Relaxed crystal structures

Li2Ca2O3 (R-3m), relaxed in r2SCAN:
{"group": "R-3m", "cell": {"a": 3.354, "c": 24.569}, "sites": [["O", "3a", 0, 0, 0], ["O", "6c", 0, 0, 0.2203], ["Ca", "6c", 0, 0, 0.39], ["Li", "6c", 0, 0, 0.1413]]}

Li2Ca2O3 (R-3m), relaxed in PBE0:
{"group": "R-3m", "cell": {"a": 3.355, "c": 24.551}, "sites": [["O", "3a", 0, 0, 0], ["O", "6c", 0, 0, 0.2203], ["Ca", "6c", 0, 0, 0.39], ["Li", "6c", 0, 0, 0.1414]]}

CaO (Fm-3m), relaxed in PBE0:
{"group": "Fm-3m", "cell": {"a": 4.798}, "sites": [["Ca", "4a", 0, 0, 0], ["O", "4b", 0.5, 0.5, 0.5]]}

Li4Ca3O5 (R-3m), relaxed in r2SCAN:
{"group": "R-3m", "cell": {"a": 3.344, "c": 40.772}, "sites": [["O", "3a", 0, 0, 0], ["O", "6c", 0, 0, 0.1325], ["O", "6c", 0, 0, 0.3975], ["Ca", "3b", 0, 0, 0.5], ["Ca", "6c", 0, 0, 0.2351], ["Li", "6c", 0, 0, 0.0474], ["Li", "6c", 0, 0, 0.3494]]}

Li2CaO2 (P-3m1), relaxed in r2SCAN:
{"group": "P-3m1", "cell": {"a": 3.33, "c": 16.227}, "sites": [["Ca", "1a", 0, 0, 0], ["Ca", "2d", "1/3", "2/3", 0.8277], ["O", "2d", "1/3", "2/3", 0.0862], ["O", "2c", 0, 0, 0.2582], ["O", "2d", "1/3", "2/3", 0.4198], ["Li", "2c", 0, 0, 0.3794], ["Li", "2d", "1/3", "2/3", 0.3005], ["Li", "2d", "1/3", "2/3", 0.5402]]}

Ca3O2(OH)2 (R-3m), relaxed in r2SCAN:
{"group": "R-3m", "cell": {"a": 3.457, "c": 31.218}, "sites": [["Ca", "3a", 0, 0, 0], ["Ca", "6c", 0, 0, 0.4214], ["O", "6c", 0, 0, 0.2894], ["O", "6c", 0, 0, 0.126], ["H", "6c", 0, 0, 0.1568]]}

Li2Ca2O3 (R-3m), relaxed in r2SCAN:
{"group": "R-3m", "cell": {"a": 3.354, "c": 49.067}, "sites": [["O", "3a", 0, 0, 0], ["O", "3b", 0, 0, 0.5], ["O", "6c", 0, 0, 0.3901], ["O", "6c", 0, 0, 0.2199], ["Ca", "6c", 0, 0, 0.3049], ["Ca", "6c", 0, 0, 0.0851], ["Li", "6c", 0, 0, 0.18], ["Li", "6c", 0, 0, 0.4607]]}

Li2Ca2O3 (Immm), relaxed in r2SCAN:
{"group": "Immm", "cell": {"a": 3.246, "b": 5.079, "c": 10.161}, "sites": [["O", "2a", 0, 0, 0], ["O", "4i", 0, 0, 0.3399], ["Ca", "4j", 0.5, 0, 0.1906], ["Li", "4h", 0, 0.1985, 0.5]]}
